Relaxed crystal structures

CaY2Te2Se2 (P2/m), relaxed in HSEsol:
{"group": "P2/m", "cell": {"a": 7.133, "b": 4.258, "c": 7.263, "beta": 102.61}, "sites": [["Ca", "1a", 0, 0, 0], ["Y", "1f", 0, 0.5, 0.5], ["Y", "1g", 0.5, 0, 0.5], ["Te", "2n", 0.2819, 0.5, 0.2338], ["Se", "2m", 0.2149, 0, 0.7085]]}

Be4TeSe3 (I-42m), relaxed in HSEsol:
{"group": "I-42m", "cell": {"a": 5.241, "c": 10.467}, "sites": [["Te", "2a", 0, 0, 0], ["Se", "2b", 0, 0, 0.5], ["Se", "4d", 0, 0.5, 0.25], ["Be", "8i", 0.2635, 0.2635, 0.1302]]}

Mg2Zn2TeSe3 (Fmm2), relaxed in HSEsol:
{"group": "Fmm2", "cell": {"a": 8.338, "b": 8.284, "c": 11.836}, "sites": [["Te", "4a", 0, 0, 0], ["Se", "4a", 0, 0, 0.502], ["Se", "8b", 0.25, 0.25, 0.2375], ["Zn", "8d", 0.2608, 0, 0.1226], ["Mg", "8c", 0, 0.2643, 0.8626]]}

Cs2Be3TeSe3 (Cc), relaxed in HSEsol:
{"group": "Ia", "cell": {"a": 14.456, "b": 5.651, "c": 11.179, "beta": 90.09}, "sites": [["Cs", "4a", 0, 0.232, 0.12], ["Cs", "4a", 0, 0.7643, 0.8755], ["Be", "4a", 0.2592, 0.9866, 0.5024], ["Be", "4a", 0.2594, 1.0063, 0.2277], ["Be", "4a", 0.2592, 0.9766, 0.7566], ["Te", "4a", 0.1654, 0.2396, 0.3705], ["Se", "4a", 0.1754, 0.7612, 0.6268], ["Se", "4a", 0.3422, 0.788, 0.3619], ["Se", "4a", 0.3428, 0.2118, 0.6321]]}

Rb2Be3TeSe3 (Cc), relaxed in HSEsol:
{"group": "Ia", "cell": {"a": 13.945, "b": 5.577, "c": 11.036, "beta": 90.05}, "sites": [["Rb", "4a", 0, 0.2302, 0.12], ["Rb", "4a", -0.0003, 0.7645, 0.8738], ["Be", "4a", 0.2598, 0.9864, 0.5013], ["Be", "4a", 0.2601, 0.007, 0.2274], ["Be", "4a", 0.2596, 0.9769, 0.7554], ["Te", "4a", 0.1608, 0.2416, 0.3708], ["Se", "4a", 0.1718, 0.7591, 0.6254], ["Se", "4a", 0.3471, 0.7863, 0.3618], ["Se", "4a", 0.3481, 0.213, 0.6303]]}

Cs3Li3TeSe2 (Pmmn), relaxed in HSEsol:
{"group": "Pmmn", "origin": 2, "cell": {"a": 14.203, "b": 4.744, "c": 8.025}, "sites": [["Li", "2b", 0.25, 0.75, 0.9992], ["Li", "4f", 0.4236, 0.25, 0.0005], ["Te", "2a", 0.25, 0.25, 0.1872], ["Se", "4f", 0.5845, 0.25, 0.1605], ["Cs", "2a", 0.25, 0.25, 0.6755], ["Cs", "4f", 0.5736, 0.25, 0.6548]]}

BaAl2TeSe3 (C2), relaxed in HSEsol:
{"group": "C2", "cell": {"a": 6.267, "b": 11.49, "c": 6.443, "beta": 116.49}, "sites": [["Ba", "2b", 0, 0.75, 0.5], ["Al", "4c", 0.2591, -0.0083, 0.0042], ["Te", "2a", 0, 0.1692, 0], ["Se", "2a", 0, 0.8371, 0], ["Se", "4c", 0.6513, -0.0079, 0.3197]]}

BaAl2TeSe3 (Aem2), relaxed in HSEsol:
{"group": "Aem2", "cell": {"a": 6.293, "b": 11.484, "c": 11.49}, "sites": [["Ba", "4a", 0, 0, 0], ["Al", "4c", 0.0016, 0.25, 0.246], ["Al", "4c", 0.4854, 0.25, 0.7382], ["Te", "4c", 0.2678, 0.25, 0.4198], ["Se", "4c", 0.2493, 0.25, 0.0878], ["Se", "8d", 0.2416, 0.0899, 0.7445]]}

SrAl2TeSe3 (C2), relaxed in HSEsol:
{"group": "C2", "cell": {"a": 6.26, "b": 11.183, "c": 6.256, "beta": 117.99}, "sites": [["Sr", "2b", 0, 0.75, 0.5], ["Al", "4c", 0.2598, -0.0102, 0.0052], ["Te", "2a", 0, 0.1719, 0], ["Se", "2a", 0, 0.8308, 0], ["Se", "4c", 0.662, -0.0076, 0.3339]]}

Be4TeSe3 (Pmn21), relaxed in HSEsol:
{"group": "Pmn2_1", "cell": {"a": 7.388, "b": 6.391, "c": 6.092}, "sites": [["Te", "2a", 0, 0.8356, 0], ["Se", "2a", 0, 0.1739, 0.4996], ["Se", "4b", 0.2511, 0.3352, -0.0003], ["Be", "2a", 0, 0.8386, 0.3946], ["Be", "2a", 0, 0.1883, 0.866], ["Be", "4b", 0.2373, 0.3422, 0.3665]]}

Cs2Al2TeSe3 (C2/c), relaxed in HSEsol:
{"group": "C2/c", "cell": {"a": 11.312, "b": 11.058, "c": 17.003, "beta": 99.6}, "sites": [["Cs", "8f", 0.4613, 0.1869, 0.0928], ["Cs", "8f", 0.2123, 0.0622, 0.6006], ["Al", "8f", 0.3925, 0.1927, 0.8306], ["Al", "8f", 0.1479, 0.0671, 0.3305], ["Te", "4e", 0, 0.9189, 0.25], ["Te", "4e", 0, 0.4554, 0.25], ["Se", "8f", 0.2092, 0.4371, 0.0857], ["Se", "8f", 0.2539, 0.1872, 0.25], ["Se", "8f", 0.4582, 0.3129, 0.5842]]}

MgBe4TeSe4 (P21), relaxed in HSEsol:
{"group": "P2_1", "cell": {"a": 6.56, "b": 6.205, "c": 10.047, "beta": 108.78}, "sites": [["Te", "2a", 0.7419, 0, 0.798], ["Se", "2a", 0.926, 0.0011, 0.1776], ["Se", "2a", 0.1575, 0.9546, 0.6207], ["Se", "2a", 0.3447, -0.0016, 0.0054], ["Se", "2a", 0.4889, 0.0036, 0.3967], ["Be", "2a", 0.7447, 0.3909, 0.8072], ["Be", "2a", 0.9045, 0.3593, 0.1832], ["Mg", "2a", 0.1468, 0.3646, 0.6035], ["Be", "2a", 0.3394, 0.3635, 0.9987], ["Be", "2a", 0.5334, 0.3595, 0.4058]]}

MgBe4TeSe4 (P21), relaxed in HSEsol:
{"group": "P2_1", "cell": {"a": 6.609, "b": 6.139, "c": 10.116, "beta": 109.6}, "sites": [["Te", "2a", 0.7488, 0.975, 0.806], ["Se", "2a", 0.8881, 0.0114, 0.2113], ["Se", "2a", 0.1385, 0.0078, 0.5912], ["Se", "2a", 0.3397, 0.0124, 0.9739], ["Se", "2a", 0.5592, 0.0123, 0.4235], ["Mg", "2a", 0.743, 0.4249, 0.8034], ["Be", "2a", 0.9034, 0.3739, 0.2138], ["Be", "2a", 0.1359, 0.377, 0.59], ["Be", "2a", 0.338, 0.3733, 0.9849], ["Be", "2a", 0.5448, 0.3747, 0.4079]]}

MgBe4TeSe4 (I-4), relaxed in HSEsol:
{"group": "I-4", "cell": {"a": 8.464, "c": 5.406}, "sites": [["Te", "2a", 0, 0, 0], ["Mg", "2c", 0, 0.5, 0.25], ["Se", "8g", 0.2133, 0.3906, 0.969], ["Be", "8g", 0.2033, 0.8952, 0.2691]]}

MgBe4TeSe4 (P21), relaxed in HSEsol:
{"group": "P2_1", "cell": {"a": 6.491, "b": 6.224, "c": 10.106, "beta": 108.74}, "sites": [["Te", "2a", 0.6999, 0.01, 0.7977], ["Se", "2a", 0.9321, 0.9623, 0.2026], ["Se", "2a", 0.132, 0.0125, 0.5718], ["Se", "2a", 0.3583, 0.0142, 0.0258], ["Se", "2a", 0.5412, 0.0076, 0.4038], ["Be", "2a", 0.7215, 0.3963, 0.789], ["Mg", "2a", 0.9026, 0.3696, 0.2011], ["Be", "2a", 0.1386, 0.3726, 0.6006], ["Be", "2a", 0.3391, 0.3683, 0.9893], ["Be", "2a", 0.5498, 0.3716, 0.4178]]}
